Relaxed surfaces of RbSc5Te8 (C2/m)

Miller indices refer to the conventional cell with roughly a = 21.6 Å, b = 4.2 Å, c = 10.3 Å, beta = 104.3°. A slab's termination, or an adsorbate's site, needn't be the most stable one. Unless it was free, the lattice is the bulk crystal's, which may come from another functional.

A (20-1) slab (4 Rb, 20 Sc and 32 Te atoms), relaxed in r2SCAN:
56
Lattice="8.3559 0 0 2.089 12.9148 0 0 0 32.5751" pbc="T T F"
Rb 2.088 12.761 8.631
Te 4.18 9.706 9.151
Te 8.353 9.705 9.152
Te 4.179 5.674 9.405
Te 8.354 5.674 9.401
Sc 6.265 7.791 9.549
Sc 2.09 7.792 9.553
Te 2.085 2.177 10.704
Te 6.27 2.174 10.708
Sc 2.087 4.918 11.479
Sc 6.267 4.915 11.475
Te 6.266 11.85 12.014
Sc 4.188 9.844 12.14
Sc 8.345 9.844 12.14
Te 2.09 11.844 12.07
Te 2.089 7.807 12.345
Te 6.267 7.8 12.344
Sc 4.174 1.818 12.635
Sc 8.36 1.849 12.662
Te 4.179 4.552 13.442
Te 8.353 4.577 13.454
Te 6.265 1.134 14.744
Te 2.09 1.138 14.757
Sc 6.264 11.832 14.923
Sc 2.091 11.836 14.961
Te 4.177 9.876 15.079
Te 8.356 9.879 15.078
Rb 2.088 6.731 16.169
Rb 6.268 6.862 16.406
Te 4.178 3.717 17.496
Te 8.356 3.714 17.497
Sc 6.265 1.757 17.614
Sc 2.092 1.761 17.652
Te 2.091 12.459 17.831
Te 6.266 12.455 17.818
Te 4.177 9.041 19.133
Te 8.358 9.016 19.121
Sc 8.352 11.743 19.913
Sc 4.182 11.775 19.94
Te 2.089 5.793 20.231
Te 6.267 5.786 20.23
Sc 4.168 3.749 20.435
Sc 8.367 3.749 20.435
Te 6.266 1.749 20.505
Te 2.09 1.743 20.561
Sc 2.089 8.678 21.1
Sc 6.269 8.675 21.096
Te 2.086 11.419 21.867
Te 6.271 11.415 21.871
Sc 2.091 5.802 23.026
Sc 6.266 5.801 23.022
Te 4.177 7.919 23.17
Te 8.358 7.919 23.174
Te 4.175 3.886 23.424
Te 8.359 3.888 23.423
Rb 6.268 0.832 23.945

A (20-1) slab (2 Rb, 10 Sc and 16 Te atoms), relaxed in r2SCAN with the first 11 atoms held:
28
Lattice="4.178 0 0 2.089 12.9148 0 0 0 31.3465" pbc="T T F"
Te 2.089 7.831 12.221
Sc 4.178 1.837 12.679
Te 4.178 4.58 13.5
Te 2.089 1.137 14.767
Sc 2.089 11.828 14.918
Te 4.178 9.873 15.059
Rb 2.089 6.796 16.288
Te 4.178 3.719 17.516
Sc 2.089 1.765 17.657
Te 2.089 12.456 17.808
Te 4.178 9.013 19.075
Rb 2.089 12.758 8.71
Te 4.178 9.734 9.021
Te 4.178 5.683 9.372
Sc 2.089 7.785 9.451
Te 2.089 2.202 10.675
Sc 2.089 4.95 11.51
Te 2.089 11.848 12.018
Sc 4.178 9.855 12.15
Sc 4.178 11.725 19.962
Te 2.089 5.767 20.203
Te 2.089 1.709 20.533
Sc 4.178 3.734 20.491
Sc 2.089 8.655 21.066
Te 2.089 11.387 21.851
Sc 2.089 5.799 23.016
Te 4.178 7.929 23.115
Te 4.178 3.893 23.38
